Relaxed structures: Fm-3m Co2MnAl(110) on Im-3m W(110)

2 cells of Co2MnAl(110) on 6 of W(110), with [001] along [1-1-1]; the film is strained by −3.1% and −3.1% in the plane and +3.4% along its normal. The learned potential PET-MAD placed the film on the substrate, for up to three pairs of terminations. DFT then relaxed up to 6 Å on each side of the interface, with the rest of the substrate held and the rest of the film rigid, and the same atoms of each slab alone.

The interface (12 Al, 24 Co, 12 Mn and 36 W atoms), relaxed in r2SCAN+rVV10:
84
Lattice="-5.4713 0 0 0 -7.7376 0 0 0 38.4" pbc="T T F"
W -4.559 -6.445 7.386
W -1.823 -6.445 7.386
W -5.47 -3.866 7.386
W -2.735 -3.866 7.386
W -3.647 -1.287 7.386
W -0.911 -1.287 7.386
W -5.47 -7.736 9.537
W -2.734 -7.736 9.537
W -3.646 -5.157 9.537
W -0.911 -5.157 9.537
W -4.558 -2.578 9.537
W -1.823 -2.578 9.537
W -4.559 -6.448 11.765
W -1.824 -6.448 11.765
W -2.736 -3.869 11.765
W 0 -3.869 11.765
W -3.647 -1.29 11.765
W -0.912 -1.29 11.765
W -3.646 -5.157 14.002
W -0.911 -5.158 14
W -4.561 -2.58 14.002
W -1.825 -2.579 14
W -2.736 -0.001 13.996
W 0 0 13.996
W -4.567 -6.442 16.228
W -1.83 -6.444 16.23
W -2.733 -3.871 16.24
W -0.003 -3.867 16.24
W -3.64 -1.296 16.228
W -0.906 -1.293 16.23
W -5.47 -7.732 18.45
W -3.719 -5.194 18.47
W -0.996 -5.205 18.472
W -4.488 -2.544 18.47
W -1.739 -2.533 18.472
W -2.737 -0.006 18.45
Co -5.416 -5.808 20.633
Co -2.674 -5.813 20.629
Co -2.79 -1.931 20.633
Co -0.062 -1.926 20.629
Mn -1.368 -3.87 20.748
Mn -1.368 -0.001 20.741
Al -4.104 -3.87 20.823
Al -4.104 -0.001 20.816
Al -1.353 -5.807 22.747
Al -1.383 -1.932 22.747
Mn -4.089 -5.807 22.763
Co -2.731 -3.87 22.763
Co -0.004 -3.87 22.763
Mn -4.117 -1.933 22.763
Co -2.732 0 22.772
Co -0.004 -0.002 22.772
Co -2.725 -5.804 24.785
Co -0.004 -5.804 24.783
Al -4.103 -3.87 24.801
Mn -1.368 -3.87 24.804
Co -2.731 -1.936 24.783
Co -0.011 -1.936 24.785
Al -4.103 -0.001 24.804
Mn -1.368 -0.001 24.803
Mn -4.103 -5.804 26.822
Al -1.368 -5.804 26.822
Co -2.736 -3.87 26.822
Co 0 -3.87 26.822
Mn -4.103 -1.935 26.822
Al -1.368 -1.935 26.822
Co -2.736 -0.001 26.822
Co 0 -0.001 26.822
Co -2.736 -5.804 28.886
Co 0 -5.804 28.886
Al -4.103 -3.87 28.886
Mn -1.368 -3.87 28.886
Co -2.736 -1.935 28.886
Co 0 -1.935 28.886
Al -4.103 -0.001 28.886
Mn -1.368 -0.001 28.886
Mn -4.103 -5.804 30.95
Al -1.368 -5.804 30.95
Co -2.736 -3.87 30.95
Co 0 -3.87 30.95
Mn -4.103 -1.935 30.95
Al -1.368 -1.935 30.95
Co -2.736 -0.001 30.95
Co 0 -0.001 30.95

The strained slab of Fm-3m Co2MnAl(110) alone (12 Al, 24 Co and 12 Mn atoms), relaxed in r2SCAN+rVV10:
48
Lattice="-5.4713 0 0 0 -7.7376 0 0 0 24" pbc="T T F"
Co -5.45 -5.78 6.903
Co -2.754 -5.828 6.904
Co -5.45 -1.959 6.903
Co -2.754 -1.911 6.904
Al -4.094 -3.87 6.96
Mn -1.382 -3.87 6.979
Al -4.111 -0.001 6.96
Mn -1.351 -0.001 6.979
Mn -4.102 -5.804 8.941
Mn -4.102 -1.935 8.941
Al -1.366 -5.804 8.962
Co -5.469 -3.87 8.984
Co -2.739 -3.87 8.99
Al -1.366 -1.935 8.962
Co -5.465 -0.001 8.99
Co -2.735 -0.001 8.984
Co -2.728 -5.804 11
Co -0.006 -5.804 11.001
Al -4.104 -3.87 11.008
Mn -1.367 -3.87 11.011
Co -2.728 -1.935 11
Co -0.006 -1.935 11
Al -4.101 -0.001 11.008
Mn -1.366 -0.001 11.011
Mn -4.103 -5.804 13.032
Al -1.367 -5.804 13.032
Co -5.47 -3.87 13.032
Co -2.735 -3.87 13.032
Mn -4.103 -1.935 13.032
Al -1.367 -1.935 13.032
Co -5.47 -0.001 13.032
Co -2.735 -0.001 13.032
Co -5.47 -5.804 15.096
Co -2.735 -5.804 15.096
Al -4.103 -3.87 15.096
Mn -1.367 -3.87 15.096
Co -5.47 -1.935 15.096
Co -2.735 -1.935 15.096
Al -4.103 -0.001 15.096
Mn -1.367 -0.001 15.096
Mn -4.103 -5.804 17.16
Al -1.367 -5.804 17.16
Co -5.47 -3.87 17.16
Co -2.735 -3.87 17.16
Mn -4.103 -1.935 17.16
Al -1.367 -1.935 17.16
Co -5.47 -0.001 17.16
Co -2.735 -0.001 17.16
